Relaxed structures: amorphous SiO2/HfO2 with an oxide layer of 75% Pa and 25% Li

Each slab has the added oxide between SiO2 below and HfO2 above. Learned potentials melted, quenched and relaxed it. DFT then relaxed only its middle, for up to 12 steps.

A slab (Hf24Li2O112Pa6Si24), relaxed in r2SCAN:
168
Lattice="10.5 0 0 0 10.5 0 0 0 29" pbc="T T F"
O 1.002 2.716 5.343
O 2.104 0.169 5.406
O 2.278 7.878 5.365
O 9.487 4.816 5.46
O 1.642 5.239 5.472
O 3.65 2.209 5.608
O 10.461 9.365 5.667
Si 0.465 4.179 5.885
Si 1.547 9.244 5.947
Si 2.14 1.703 5.958
O 7.857 9.764 6.014
O 6.905 5.936 6.108
O 4.192 6.049 6.05
Si 2.596 6.413 6.07
O 9.032 7.354 6.051
O 5.622 3.816 6.207
Si 8.516 5.862 6.321
O 6.033 1.217 6.38
Si 9.152 8.893 6.479
Si 4.952 2.414 6.556
Si 5.515 5.344 6.723
Si 6.982 0.121 7.082
O 0.287 3.91 7.475
O 2.01 1.713 7.594
O 2.138 6.531 7.625
O 1.738 9.137 7.55
O 8.753 5.523 7.885
O 6.092 9.52 7.912
O 8.085 0.843 8.065
O 4.447 2.524 8.106
O 9.304 9.105 8.114
O 5.449 5.414 8.359
Si 2.284 7.912 8.447
O 3.814 0.083 8.474
Si 3.244 1.565 8.636
Si 9.769 4.477 8.575
O 3.886 8.082 8.696
Si 4.805 9.402 8.883
Si 9.126 10.487 9.007
O 8.921 3.296 9.245
O 10.463 0.868 9.425
O 0.085 5.349 9.672
O 1.394 8.051 9.785
Si 5.616 5.198 9.963
O 2.555 1.471 10.109
O 6.497 3.821 10.13
O 5.347 9.171 10.376
O 8.457 10.062 10.405
Si 0.944 1.653 10.459
O 1.042 3.28 10.521
O 6.168 6.626 10.542
Si 8.028 3.622 10.561
O 4.355 4.8 10.916
Si 0.878 4.797 10.979
O 8.353 5.13 11.055
O 1.882 6.026 11.285
Si 1.129 7.491 11.272
Si 5.768 7.959 11.383
O 6.391 0.673 11.61
O 8.507 2.503 11.617
O 10.037 7.226 11.651
Si 7.646 10.167 11.786
O 0.748 1.258 12.014
O 4.543 2.465 12.147
Li 2.773 1.42 12.209
Si 9.221 5.899 12.152
O 7.088 8.646 12.159
Si 4.359 4.081 12.396
O 10.463 4.778 12.4
O 1.674 8.509 12.378
O 4.629 7.672 12.463
Si 5.244 1.089 12.68
O 3.984 0.083 12.813
O 2.841 4.189 12.974
O 8.582 0.079 13.057
O 8.231 6.318 13.332
Pa 9.617 2.066 13.408
O 5.477 4.608 13.451
Pa 3.257 8.649 13.833
O 8.414 3.752 13.905
O 6.02 1.284 14.059
O 0.755 2.802 14.558
O 2.526 6.442 14.62
Pa 8.323 8.175 14.703
Pa 1.953 4.596 14.873
Pa 7.082 4.859 14.963
O 4.71 8.838 15.179
O 3.33 3.011 15.34
O 6.716 6.773 15.415
O 9.854 9.438 15.395
O 7.13 9.589 15.409
O 2.455 9.873 15.413
O 8.91 1.876 15.556
O 9.404 6.556 15.589
Hf 7.049 1.042 15.684
Li 1.863 1.207 15.66
O 6.282 2.952 16.021
Hf 3.909 9.639 16.876
Pa 4.357 2.894 17.143
O 8.317 4.498 17.081
O 2.983 4.835 17.107
O 5.632 0.777 17.224
O 3.126 1.108 17.183
O 0.352 4.49 17.234
O 2.95 7.836 17.192
O 0.473 1.134 17.268
O 5.598 4.898 17.295
Hf 9.895 9.759 17.331
Hf 9.562 2.729 17.539
O 0.388 7.956 17.46
Hf 9.622 6.294 17.569
O 5.379 8.139 17.607
O 8.392 8.375 17.596
O 8.36 0.691 17.69
Hf 4.273 6.421 17.787
Hf 1.825 1.068 18.825
Hf 1.708 4.573 18.836
Hf 7.016 4.578 18.779
O 2.92 9.781 18.849
Hf 6.835 1.14 18.909
O 2.897 2.892 18.906
Hf 6.873 7.996 18.859
Hf 1.777 8.053 18.876
O 8.154 2.843 18.976
O 8.132 6.247 18.956
O 5.628 2.824 19.187
O 0.365 2.817 19.272
O 0.383 6.21 19.309
O 2.924 6.286 19.25
O 0.386 9.851 19.281
O 5.653 6.288 19.376
O 6.152 9.826 19.428
O 1.603 1.064 20.992
O 6.85 1.06 20.98
O 1.606 4.561 20.998
O 6.853 4.567 20.982
O 1.603 8.057 20.992
O 6.851 8.058 20.986
O 4.323 1.052 21.18
O 9.578 1.062 21.181
O 4.328 4.555 21.189
O 9.579 4.559 21.186
O 4.326 8.053 21.186
O 9.578 8.06 21.18
Hf 0.196 2.81 21.48
Hf 5.439 2.804 21.464
Hf 0.197 6.31 21.477
Hf 5.445 6.305 21.474
Hf 0.194 9.809 21.471
Hf 5.44 9.805 21.469
Hf 2.859 1.052 22.577
Hf 8.106 1.059 22.566
Hf 2.862 4.552 22.582
Hf 8.106 4.559 22.569
Hf 2.858 8.051 22.577
Hf 8.109 8.059 22.569
O 6.814 2.811 22.931
O 6.816 6.31 22.948
O 1.567 9.809 22.943
O 6.815 9.815 22.938
O 1.567 2.804 22.955
O 4.01 2.799 22.999
O 9.254 2.808 23.001
O 1.566 6.311 22.954
O 4.01 6.301 23.004
O 9.256 6.311 22.995
O 4.01 9.801 23.002
O 9.256 9.809 22.994

A slab (Hf24Li2O112Pa6Si24), relaxed in r2SCAN:
168
Lattice="10.5 0 0 0 10.5 0 0 0 29" pbc="T T F"
O 3.56 4.599 5.005
O 1.228 3.155 5.207
O 5.62 2.829 5.331
O 6.222 5.467 5.259
O 1.014 5.761 5.357
O 0.452 0.403 5.602
O 6.392 0.08 5.715
Si 5.069 4.354 5.651
Si 2.032 4.522 5.656
O 8.871 6.285 5.672
O 6.923 8.059 5.78
O 0.21 8.219 5.862
Si 7.275 6.494 6.014
Si 0.953 1.858 6.168
Si 10.4 6.647 6.159
Si 6.131 1.59 6.283
Si 10.399 9.663 6.535
Si 7.186 9.444 6.595
O 8.786 9.761 6.705
O 2.431 1.623 6.778
O 7.603 1.926 6.842
O 10.278 2.245 7.223
O 4.848 4.446 7.258
O 2.263 4.556 7.268
O 5.017 1.381 7.436
O 8.531 4.134 7.598
O 7.056 6.276 7.605
Si 8.781 2.547 7.73
O 0.083 6.417 7.769
Si 3.51 1.493 7.97
O 0.661 9.747 7.98
O 6.623 9.384 8.13
Si 3.548 4.322 8.227
Si 7.683 5.137 8.536
O 3.064 0.186 8.779
O 8.797 8.031 8.751
O 3.448 2.837 8.874
Si 9.781 6.816 9.107
O 8.66 2.221 9.309
Si 7.642 9.003 9.335
Si 1.664 10.008 9.252
O 6.469 4.423 9.387
O 3.951 5.294 9.476
O 8.755 5.679 9.623
O 8.57 10.143 9.978
O 2.329 8.83 10.165
O 0.685 0.331 10.258
O 0.318 7.137 10.271
Si 5.264 4.874 10.389
O 6.63 8.368 10.382
Si 7.972 2.129 10.808
O 6.567 1.472 10.904
Si 9.791 10.432 11.001
O 5.944 6.041 11.288
O 8.068 3.615 11.523
O 4.712 3.844 11.504
Si 5.936 7.621 11.607
O 9.185 1.278 11.739
O 4.382 8.055 11.735
Si 2.901 8.67 11.681
Li 5.147 0.968 11.807
Si 0.263 7.591 11.822
O 10.043 9.064 11.871
O 1.791 7.721 12.415
O 3.253 2.046 12.505
O 3.008 10.063 12.486
Si 3.664 3.619 12.734
O 10.123 6.399 12.688
O 2.447 4.653 12.858
O 6.853 7.892 12.891
O 0.876 0.993 13.189
Pa 8.136 4.793 13.244
Si 2.458 0.864 13.296
O 5.699 0.462 13.692
O 10.041 3.719 13.672
Hf 9.655 1.62 14.018
O 7.744 2.657 14.112
O 8.577 10.388 14.055
O 4.464 3.589 14.152
O 6.374 5.3 14.2
Pa 0.952 5.339 14.343
Pa 6.972 9.273 14.586
O 8.92 5.911 14.839
O 2.904 0.84 14.89
Pa 5.798 2.088 14.955
O 5.616 7.868 15.438
O 1.452 4.151 15.653
O 2.912 6.728 15.685
O 10.488 1.18 15.798
Pa 5.146 5.856 15.93
O 6.618 0.409 16.074
O 0.396 7.051 16.055
Hf 1.686 0.503 16.446
O 6.414 3.39 16.388
O 8.089 8.759 16.522
Hf 8.848 6.845 16.643
Si 1.848 7.44 16.678
O 1.923 9.056 16.837
O 4.035 4.393 16.951
O 7.101 5.868 17.089
O 9.486 4.902 17.268
Hf 7.733 3.921 17.824
Hf 7.398 10.494 17.927
O 8.255 1.905 18.015
O 4.751 6.554 18.065
O 2.338 1.22 18.153
O 1.92 6.709 18.22
O 5.655 0.818 18.542
O 9.48 7.122 18.599
Hf 3.414 5.027 18.685
Li 3.949 10.497 18.948
O 1.599 4.01 18.985
Hf 10.477 5.18 18.99
O 7.024 8.898 19.209
O 9.069 10.28 19.164
O 6.462 3.832 19.287
O 9.234 3.791 19.583
O 3.793 8.756 19.698
O 3.911 3.468 19.805
Pa 5.557 7.512 19.838
Hf 9.114 1.776 19.922
Hf 2.239 2.209 19.913
Hf 5.57 2.21 19.997
Hf 9.062 8.389 20.046
Hf 2.018 7.807 20.109
O 0.482 8.93 20.231
O 3.818 1.077 20.538
O 0.476 1.384 20.503
O 3.741 6.247 20.468
O 7.38 6.699 20.517
O 7.321 1.246 20.603
O 0.569 6.279 20.572
O 2.119 2.365 22.169
O 5.621 2.368 22.166
O 9.113 2.371 22.17
O 2.135 7.614 22.162
O 5.628 7.617 22.162
O 9.12 7.619 22.169
O 2.127 5.087 22.361
O 5.627 5.089 22.364
O 9.127 5.093 22.372
O 2.123 10.339 22.358
O 5.627 10.342 22.357
O 9.125 10.341 22.36
Hf 3.875 0.956 22.646
Hf 7.375 0.96 22.649
Hf 3.878 6.205 22.648
Hf 0.374 0.955 22.651
Hf 0.379 6.202 22.651
Hf 7.375 6.208 22.654
Hf 2.129 8.867 23.747
Hf 5.628 8.87 23.746
Hf 2.125 3.619 23.754
Hf 5.623 3.619 23.754
Hf 9.122 3.62 23.758
Hf 9.126 8.871 23.752
O 0.369 2.323 24.125
O 3.874 2.325 24.121
O 7.368 2.326 24.127
O 0.384 7.573 24.118
O 3.882 7.576 24.12
O 7.372 7.578 24.126
O 0.379 4.765 24.184
O 3.873 4.768 24.18
O 7.373 4.77 24.184
O 0.377 10.014 24.177
O 3.876 10.018 24.172
O 7.378 10.02 24.174

A slab (Hf24Li2O112Pa6Si24), relaxed in r2SCAN:
168
Lattice="10.5 0 0 0 10.5 0 0 0 29" pbc="T T F"
O 8.038 7.598 5.136
O 1.297 8.131 5.222
O 9.515 9.741 5.159
O 1.614 5.299 5.339
O 1.598 0.231 5.386
O 8.597 4.931 5.522
O 2.584 2.646 5.636
O 6.602 9.758 5.615
Si 0.568 9.525 5.719
Si 8.099 9.102 5.766
O 4.185 0.449 6.097
O 0.085 3.268 6.134
Si 1.607 3.85 6.144
Si 8.619 6.443 6.1
Si 1.216 6.733 6.063
Si 2.69 1.112 6.219
O 10.165 6.702 6.502
Si 9.147 3.828 6.598
O 7.977 2.748 6.764
Si 5.559 10.349 6.755
O 0.426 9.484 7.346
O 2.138 6.81 7.398
O 8.351 9.051 7.378
O 6.371 1.012 7.502
O 7.773 6.522 7.473
O 2.039 4.202 7.662
O 2.243 1.185 7.788
O 9.152 0.88 7.964
Si 7.746 1.691 7.959
O 5.19 9.317 7.987
O 9.245 4.48 8.106
Si 9.56 9.828 8.134
Si 2.451 5.575 8.41
O 6.657 4.666 8.733
Si 8.066 5.465 8.654
O 4.051 5.562 8.656
Si 1.762 1.503 9.333
Si 5.454 5.584 9.378
O 5.923 7.14 9.429
Si 5.138 8.568 9.414
O 7.728 2.17 9.522
O 0.858 2.862 9.614
O 9.566 9.108 9.588
O 0.905 0.216 9.747
O 1.621 5.493 9.787
O 8.542 6.17 10.018
O 3.652 8.231 9.955
O 2.869 1.59 10.546
O 5.774 9.61 10.454
Si 1.01 4.197 10.565
Si 0.301 9.46 10.57
O 5.196 4.91 10.805
O 1.316 8.252 10.845
Si 7.762 1.903 11.124
O 10.188 4.688 11.331
Si 2.853 8.192 11.379
O 7.779 0.282 11.455
Si 8.913 5.668 11.519
O 6.413 2.664 11.632
O 2.109 3.784 11.712
Si 6.145 4.224 11.92
Si 6.464 9.903 11.859
Si 2.473 2.193 12.024
O 7.607 4.873 12.04
O 10.291 9.924 12.01
O 9.009 2.263 12.099
O 3.193 6.989 12.412
O 3.248 9.425 12.386
Li 3.367 5.113 12.633
O 9.092 6.801 12.655
O 6.701 8.552 12.701
O 5.692 0.426 12.823
O 1.247 1.567 12.925
O 3.657 2.176 13.097
O 5.267 4.658 13.184
Pa 9.718 0.703 13.475
Pa 3.769 8.417 14.248
Si 5.978 1.01 14.316
Pa 7.804 7.526 14.254
O 9.122 9.29 14.284
O 5.916 2.601 14.61
O 5.223 7.063 14.586
O 3.047 4.458 14.679
O 7.47 0.611 14.791
O 2.043 10.047 14.886
Pa 2.895 1.624 15.042
O 4.72 0.256 15.067
O 1.999 7.34 15.13
Pa 5.189 4.532 15.28
O 7.331 5.497 15.281
O 9.89 1.013 15.651
O 1.274 2.664 15.736
O 10.154 5.521 15.931
O 7.319 8.458 15.963
Pa 1.721 5.357 16.15
Hf 8.471 10.153 16.407
O 4.136 2.563 16.486
Hf 1.468 8.937 16.51
O 3.711 8.801 16.572
O 10.019 8.895 16.7
O 3.9 5.504 16.815
Hf 8.443 4.974 16.914
Hf 0.133 2.021 17.386
O 9.142 3.258 17.388
O 6.283 4.093 17.402
O 1.52 0.255 17.617
O 6.587 0.111 17.699
O 1.403 7.183 17.699
O 1.351 3.933 17.837
Hf 4.958 9.19 18.067
O 9.122 0.736 18.16
Hf 5.356 2.125 18.197
O 5.778 7.302 18.184
Li 9.791 7.792 18.187
O 8.519 6.316 18.316
Hf 5.068 5.373 18.59
O 4.103 0.615 18.651
O 4.177 3.454 19.096
O 3.419 8.79 19.302
O 8.639 8.859 19.305
Hf 2.29 0.134 19.516
Hf 7.702 0.152 19.537
O 3.399 5.798 19.549
Hf 2.241 3.976 19.613
Hf 2.032 7.29 19.621
Hf 7.337 7.364 19.572
O 1.364 2.022 19.812
O 6.454 1.82 19.854
O 1.029 9.079 20.037
O 6.202 9.166 19.985
O 0.976 5.552 20.093
O 6.317 5.613 20.094
O 2.263 0.302 21.692
O 7.514 0.302 21.697
O 2.261 3.802 21.695
O 7.513 3.802 21.698
O 2.264 7.302 21.691
O 7.515 7.301 21.697
O 4.986 0.302 21.889
O 10.235 0.302 21.885
O 4.984 3.8 21.889
O 10.233 3.803 21.889
O 4.988 7.301 21.888
O 10.235 7.303 21.888
Hf 0.849 2.053 22.176
Hf 6.101 2.052 22.181
Hf 0.849 5.553 22.175
Hf 6.1 5.55 22.179
Hf 0.851 9.052 22.174
Hf 6.102 9.052 22.178
Hf 3.514 0.3 23.279
Hf 8.766 0.3 23.28
Hf 3.512 3.799 23.279
Hf 8.764 3.801 23.283
Hf 3.514 7.301 23.276
Hf 8.764 7.302 23.281
O 2.217 5.556 23.65
O 2.219 9.055 23.648
O 2.218 2.054 23.651
O 4.66 2.051 23.706
O 7.47 2.054 23.656
O 9.912 2.05 23.703
O 4.659 5.55 23.701
O 7.468 5.553 23.655
O 9.911 5.552 23.704
O 4.66 9.05 23.701
O 7.469 9.054 23.654
O 9.912 9.052 23.701

A slab (Hf24Li2O112Pa6Si24), relaxed in r2SCAN:
168
Lattice="10.5 0 0 0 10.5 0 0 0 29" pbc="T T F"
O 6.117 7.909 5.233
O 3.55 8.438 5.171
O 8.722 7.001 5.404
O 0.806 8.001 5.366
O 2.307 5.9 5.613
O 5.354 0.035 5.83
Si 2.321 7.546 5.793
O 6.654 5.325 5.874
Si 4.986 8.916 5.858
Si 7.18 6.887 5.964
O 6.625 2.439 6.235
Si 10.06 7.42 6.27
O 7.717 10.283 6.699
Si 6.469 0.862 6.755
O 0.992 3.598 6.806
Si 6.401 3.985 6.816
Si 1.484 5.181 6.861
O 0.138 6.085 7.031
O 9.618 8.591 7.322
O 4.889 4.062 7.386
O 7.299 7.582 7.449
O 2.421 7.739 7.408
O 4.834 8.659 7.464
Si 8.091 9.01 7.687
O 7.447 4.266 8.015
Si 1.266 2.675 8.141
O 2.571 5.163 8.087
O 0.709 1.144 8.254
O 2.889 2.609 8.332
Si 3.432 8.661 8.258
O 2.777 10.134 8.251
O 6.251 1.048 8.38
Si 3.678 4.028 8.453
Si 1.596 0.212 9.226
O 7.821 9.543 9.173
O 0.548 3.346 9.377
Si 7.682 4.753 9.545
Si 6.924 0.277 9.725
O 3.661 7.937 9.665
O 0.58 9.603 9.792
O 9.25 5.1 9.857
O 3.889 4.333 10.011
O 6.786 5.975 10.122
O 2.222 1.039 10.495
O 7.224 3.523 10.473
Si 10.354 4.142 10.557
O 7.909 1.146 10.682
O 5.823 10.126 10.728
Si 2.849 4.692 11.227
O 1.18 4.901 11.195
O 1.498 7.645 11.157
Si 3.123 7.69 11.161
Si 0.322 8.775 11.151
O 9.399 8.088 11.365
Si 8.004 2.556 11.508
O 9.57 3.111 11.556
O 3.405 6.167 11.656
Si 6.611 6.079 11.752
Si 2.794 1.616 11.893
O 2.951 3.263 12.039
O 3.749 8.96 11.958
Si 4.959 10.045 12.091
O 4.275 1.032 12.167
O 6.325 7.626 12.155
O 5.603 4.956 12.35
O 0.631 9.642 12.475
O 8.003 5.901 12.637
Li 1.22 6.41 12.797
O 7.236 2.598 12.93
O 1.82 1.311 13.139
Pa 8.254 7.978 13.208
O 5.712 9.83 13.544
O 8.605 10.098 13.505
O 2.156 5.115 13.843
O 2.349 7.774 13.785
Pa 5.604 3.68 14.026
Pa 1.525 9.715 14.348
O 9.801 7.468 14.55
O 3.857 2.75 14.649
Pa 1.746 3.156 14.626
O 10.163 3.37 14.676
O 3.492 10.075 14.758
O 4.703 5.362 15.001
Si 5.003 9.611 15.032
Si 8.556 10.29 15.118
Pa 3.006 6.496 15.376
O 7.688 8.927 15.504
O 5.051 8.072 15.606
O 1.515 1.219 15.678
O 8.072 1.196 15.718
O 6.89 3.875 15.702
O 10.086 9.938 15.686
Hf 8.801 3.134 16.077
O 1.577 8.041 16.084
O 1.722 4.719 16.226
O 5.582 10.461 16.276
Hf 10.106 7.943 16.602
Hf 6.555 8.132 17.191
O 10.138 2.412 17.437
O 8.622 4.722 17.44
O 8.389 7.26 17.435
O 5.158 2.763 17.615
O 2.735 10.021 17.734
Pa 1.155 0.822 17.797
Hf 6.372 0.989 17.802
O 3.176 6.135 17.773
O 5.976 6.253 17.809
O 7.645 2.516 17.901
Hf 6.514 4.319 17.923
O 2.273 2.806 18.097
O 0.271 6.516 18.058
O 10.363 9.374 18.133
O 7.458 9.775 18.06
Hf 1.566 4.891 18.213
O 5.188 8.385 18.77
Hf 9.076 6.04 19.084
O 5.089 0.834 19.284
Hf 3.973 2.744 19.296
Hf 9.108 2.731 19.315
Hf 4.359 6.458 19.314
O 10.481 4.292 19.44
Hf 3.769 9.709 19.405
O 5.146 4.492 19.459
Hf 8.941 9.782 19.456
O 10.426 1.12 19.575
O 7.83 4.467 19.791
O 2.629 1.031 19.895
O 7.892 1.024 19.887
Li 1.243 2.765 19.944
O 2.672 4.451 19.897
O 2.927 7.918 19.919
O 8.306 7.892 19.898
O 3.955 2.731 21.523
O 9.204 2.728 21.522
O 3.956 6.22 21.522
O 9.204 6.225 21.521
O 3.958 9.721 21.517
O 9.211 9.723 21.521
O 1.425 2.724 21.712
O 6.676 2.725 21.716
O 1.426 6.223 21.713
O 6.677 6.223 21.718
O 1.431 9.724 21.72
O 6.681 9.722 21.71
Hf 2.542 0.975 22.002
Hf 7.794 0.975 21.998
Hf 2.545 4.474 22.004
Hf 7.794 4.474 22.004
Hf 2.545 7.972 22
Hf 7.797 7.973 22.003
Hf 5.207 2.724 23.109
Hf 10.456 2.724 23.107
Hf 5.208 6.222 23.11
Hf 10.459 6.223 23.107
Hf 5.21 9.721 23.102
Hf 10.457 9.722 23.109
O 1.101 0.975 23.531
O 3.911 0.976 23.473
O 6.352 0.971 23.523
O 9.158 0.977 23.474
O 1.105 4.471 23.53
O 3.912 4.481 23.483
O 6.356 4.47 23.534
O 9.163 4.481 23.48
O 1.107 7.971 23.53
O 3.914 7.974 23.472
O 6.357 7.975 23.53
O 9.165 7.975 23.479

A slab (Hf24Li2O112Pa6Si24), relaxed in r2SCAN:
168
Lattice="10.5 0 0 0 10.5 0 0 0 29" pbc="T T F"
O 10.174 3.996 5.134
O 0.719 6.55 5.202
O 10.313 9.225 5.294
O 7.575 3.194 5.436
O 9.475 1.37 5.525
O 2.319 4.42 5.512
O 6.128 1.006 5.612
Si 9.132 2.937 5.842
O 4.923 3.544 5.786
Si 0.816 5 5.766
Si 0.765 8.012 5.905
O 2.261 8.677 5.965
Si 6.217 2.586 6.113
O 4.152 6.164 6.054
Si 10.264 0.127 6.179
O 5.412 8.695 6.188
Si 3.755 4.588 6.285
O 3.888 0.28 6.365
O 1.303 0.606 6.395
Si 5.433 10.312 6.506
Si 2.505 10.096 6.767
Si 4.936 7.294 6.931
O 9.269 3.171 7.446
O 0.504 5.069 7.364
O 6.242 6.45 7.378
O 0.287 7.834 7.45
O 9.679 10.195 7.642
O 6.409 2.52 7.738
O 3.454 4.271 7.849
O 8.171 8.088 7.799
O 6.099 10.469 7.989
Si 9.75 4.507 8.231
O 4.032 7.667 8.235
Si 9.619 8.668 8.199
O 8.523 5.543 8.358
Si 7.463 6.754 8.371
O 2.544 9.824 8.36
Si 6.594 1.3 8.799
Si 3.353 8.739 9.207
O 8.076 1.06 9.51
Si 3.017 4.342 9.479
O 1.919 3.142 9.641
O 9.887 8.311 9.703
O 10.08 4.248 9.766
O 6.914 7.139 9.834
O 4.601 9.365 9.926
O 5.602 1.281 10.101
O 2.326 5.689 10.184
O 2.361 8.217 10.321
Si 0.56 3.235 10.528
O 4.245 3.965 10.519
O 10.326 1.816 10.671
Si 8.982 0.936 10.898
Si 5.322 10.38 10.887
Si 6.977 7.939 11.237
O 6.709 9.565 11.217
Si 2.05 6.954 11.258
Si 9.812 8.406 11.289
O 9.626 10.027 11.468
O 0.528 7.438 11.813
O 8.458 7.734 11.862
O 0.868 3.917 11.966
O 4.33 0.094 12.149
O 8.067 1.542 12.087
Si 4.403 3.577 12.101
O 5.834 7.262 12.125
O 5.727 2.695 12.418
O 3.067 2.689 12.603
O 2.882 6.883 12.635
O 4.579 4.816 13.105
Si 6.97 1.989 13.178
Si 1.63 3.291 13.258
O 6.228 0.713 13.922
O 0.612 2.209 13.895
Pa 4.912 6.76 13.905
Li 1.771 6.346 14.139
Pa 3.881 0.489 14.158
O 7.771 2.826 14.316
O 2.009 4.482 14.296
O 7.061 8.089 14.543
O 4.511 8.855 14.725
O 8.998 0.007 14.806
O 2.221 9.913 14.869
O 3.247 2.285 15.146
Li 0.319 9.785 15.21
Pa 9.538 1.998 15.438
O 6.148 5.754 15.357
O 3.334 6.576 15.469
Pa 7.074 9.722 15.495
O 4.854 0.321 16.232
Pa 3.015 4.002 16.244
O 0.996 7.649 16.233
Hf 2.867 8.481 16.153
O 0.388 0.784 16.428
O 5.33 3.313 16.385
O 0.967 3.388 16.381
O 8.887 4.028 16.497
O 7.35 1.071 16.57
Hf 6.939 4.498 16.592
Pa 5.547 1.552 17.722
O 6.924 8.875 17.698
O 3.48 2.409 17.848
O 4.133 8.659 17.788
O 1.755 9.48 17.85
O 9.389 2.102 17.997
Hf 10.483 4.027 17.974
O 4.426 5.816 18.025
O 1.885 4.961 18.139
O 7.089 5.858 18.086
Hf 0.364 7.765 18.108
O 9.597 9.37 18.11
O 9.849 5.997 18.163
Hf 0.336 0.588 18.433
Hf 5.661 7.395 18.423
O 6.797 3.131 18.539
O 0.998 2.585 19.088
O 6.983 0.594 19.387
O 1.842 7.468 19.448
Hf 3.139 5.769 19.495
Hf 3.02 9.266 19.49
Hf 8.064 9.345 19.488
Hf 8.225 2.199 19.611
Hf 8.399 6.04 19.612
Hf 2.816 2.158 19.714
O 1.743 0.346 19.899
O 4.239 0.568 19.859
O 9.212 4.103 19.946
O 7.006 7.607 19.941
O 9.45 0.514 20.09
O 3.865 3.97 20.137
O 4.334 7.544 20.077
O 9.534 7.665 20.055
O 3.035 2.306 21.724
O 8.285 2.308 21.728
O 3.026 5.792 21.727
O 8.276 5.792 21.728
O 3.033 9.296 21.726
O 8.285 9.296 21.727
O 0.309 2.298 21.918
O 5.56 2.301 21.921
O 0.303 5.794 21.923
O 5.552 5.8 21.927
O 0.309 9.293 21.915
O 5.555 9.297 21.922
Hf 9.696 0.545 22.209
Hf 4.444 0.55 22.21
Hf 4.439 4.049 22.213
Hf 9.686 4.045 22.214
Hf 4.439 7.547 22.214
Hf 9.691 7.543 22.211
Hf 1.776 2.297 23.306
Hf 7.027 2.3 23.311
Hf 1.771 5.792 23.31
Hf 7.023 5.798 23.314
Hf 1.775 9.293 23.306
Hf 7.025 9.297 23.308
O 0.628 0.543 23.733
O 3.067 0.549 23.675
O 5.879 0.549 23.736
O 8.319 0.55 23.675
O 0.621 4.044 23.74
O 3.063 4.046 23.684
O 5.872 4.048 23.742
O 8.313 4.048 23.689
O 0.624 7.546 23.739
O 3.063 7.545 23.681
O 8.315 7.545 23.679
O 5.874 7.552 23.744
